Relaxed surfaces of CuAl2NaTe4 (I-4)

Miller indices refer to the conventional cell with roughly a = 6.3 Å, c = 12.1 Å. A slab's termination, or an adsorbate's site, needn't be the most stable one. Unless it was free, the lattice is the bulk crystal's, which may come from another functional.

A (101) slab (6 Al, 3 Cu, 3 Na and 12 Te atoms), relaxed in r2SCAN+rVV10 with the first 11 atoms held:
24
Lattice="6.355 0 0 -3.1775 6.762 0 0 0 30.7832" pbc="T T F"
Al 0 1.141 11.617
Te 1.727 5.788 12.154
Cu 3.177 3.776 13.02
Te 1.468 1.886 13.657
Na 0 6.41 14.422
Te -1.727 4.181 15.172
Al 0 2.283 15.825
Te 4.887 0.263 16.705
Al 3.177 4.917 17.227
Te 1.727 2.801 17.763
Cu 3.177 0.79 18.629
Te 1.052 4.779 7.831
Na 3.32 2.76 8.34
Cu 2.874 6.02 8.837
Te 1.646 0.493 9.668
Al 0.061 5.146 10.188
Te 4.8 3.186 11.009
Te -1.639 5.617 19.233
Na 0.272 3.645 20.284
Te 4.831 1.252 20.596
Al 3.319 6.063 21.434
Al 2.95 1.81 22.225
Te 2.005 4.131 22.643
Te -1.506 6.752 23.403

A (100) slab (8 Al, 4 Cu, 4 Na and 16 Te atoms), relaxed in r2SCAN+rVV10:
32
Lattice="6.355 0 0 0 11.9379 0 0 0 27.2882" pbc="T T F"
Te 4.607 4.682 7.376
Te 1.523 1.701 7.534
Na 0.267 6.796 8.172
Al 6.11 3.18 8.777
Al 2.634 0.577 9.5
Cu 3.576 5.633 9.474
Te 4.897 1.412 10.399
Te 1.317 4.785 10.351
Te 1.468 10.394 10.457
Te 4.741 7.614 10.626
Cu 0.044 0.003 11.997
Na 3.217 3.263 12.022
Al 3.11 9.098 12.072
Al 0.009 6.192 12.154
Te 4.598 10.73 13.456
Te 1.422 1.515 13.641
Te 1.755 7.484 13.647
Te 4.935 4.761 13.832
Al 3.168 0.223 15.134
Al 0.067 3.129 15.216
Cu 3.133 5.972 15.291
Na 6.316 9.232 15.266
Te 4.792 1.645 16.662
Te 1.709 4.425 16.831
Te 4.635 7.381 16.889
Te 1.861 10.754 16.937
Al 0.543 6.546 17.788
Cu 5.957 11.602 17.814
Al 3.423 9.149 18.511
Na 2.91 0.827 19.117
Te 1.655 7.67 19.754
Te 4.925 10.651 19.912

A (101) slab (6 Al, 3 Cu, 3 Na and 12 Te atoms), relaxed in r2SCAN+rVV10 with the first 11 atoms held:
24
Lattice="6.355 0 0 -3.1775 6.762 0 0 0 30.899" pbc="T T F"
Na 3.177 2.634 12.27
Te 1.451 0.405 13.02
Al 0 5.269 13.672
Te -1.468 3.249 14.553
Al 0 1.141 15.075
Te 1.727 5.788 15.611
Cu 3.177 3.776 16.477
Te 1.468 1.886 17.114
Na 0 6.41 17.879
Te -1.727 4.181 18.629
Al 0 2.283 19.282
Te 1.679 3.521 7.552
Te -1.716 6.071 8.73
Al 2.732 1.564 8.78
Al -0.045 4.143 9.399
Te 4.978 1.897 9.999
Cu 3.233 6.61 10.868
Te 1.39 4.842 11.492
Te 4.946 0.241 20.225
Al 3.304 4.894 20.801
Te 1.646 2.83 21.292
Cu 2.69 0.49 21.415
Na -1.084 2.394 22.709
Te -1.619 5.474 22.822

A (110) slab (6 Al, 3 Cu, 3 Na and 12 Te atoms), relaxed in r2SCAN+rVV10 with the first 8 atoms held:
24
Lattice="7.4714 0 0 -2.066 7.1801 0 0 0 26.2492" pbc="T T F"
Te 0.25 2.609 11.904
Cu 0 0 12.087
Al 2.703 3.59 12.087
Te 2.968 6.218 12.27
Al 3.736 0 14.333
Te 3.686 2.62 14.346
Na -1.033 3.59 14.333
Te -0.862 6.503 14.321
Te 3.241 6.11 6.936
Te 0.241 2.715 7.633
Al 7.182 0.145 8.107
Cu 2.575 3.975 8.152
Na 1.925 6.954 9.496
Al -0.992 3.591 9.8
Te 3.969 2.781 9.917
Te -0.918 6.226 9.974
Te 2.967 6.252 16.416
Al -0.003 0.108 16.542
Cu 3.101 3.633 16.697
Te 0.285 2.714 16.879
Al 5.714 3.762 18.075
Te -1.213 6.198 18.752
Te 3.648 2.768 19.036
Na 1.828 6.866 19.115

A (102) slab (10 Al, 5 Cu, 5 Na and 20 Te atoms), relaxed in r2SCAN+rVV10 with the first 8 atoms held:
40
Lattice="6.355 0 0 0 17.4373 0 0 0 23.8785" pbc="T T F"
Te 4.904 14.988 11.761
Al 0 4.086 11.933
Te 4.628 6.094 11.926
Na 0 8.446 11.933
Te 4.645 10.81 11.929
Cu 0 12.805 11.933
Al 0 17.164 11.933
Te 4.887 1.891 12.118
Te 5.434 2.145 6.874
Na 6.341 13.542 7.37
Te 4.216 15.622 7.409
Te 4.767 6.374 7.57
Te 4.79 10.696 7.653
Al 6.149 4.194 8.061
Cu 5.908 17.383 8.119
Al 5.983 8.532 8.309
Na 3.538 1.829 9.238
Te 1.852 8.509 9.577
Cu 3.277 6.31 9.738
Al 3.183 10.843 9.736
Al 3.201 15.121 9.697
Te 1.631 4.282 9.848
Te 1.632 12.928 9.823
Te 1.481 17.166 9.808
Te 1.639 12.608 13.916
Te 1.684 4.007 14.037
Al 3.16 10.428 14.07
Te 1.536 17.257 14.059
Cu 3.289 1.945 14.164
Al 3.288 6.106 14.245
Te 1.729 8.288 14.276
Na 3.396 14.977 14.474
Cu 5.886 8.319 15.544
Al 6.087 12.598 15.584
Al 5.952 17.008 15.716
Te 4.726 10.513 16.193
Na 6.072 3.683 16.315
Te 4.646 6.303 16.376
Te 4.263 1.242 16.467
Te 5.373 14.711 16.835
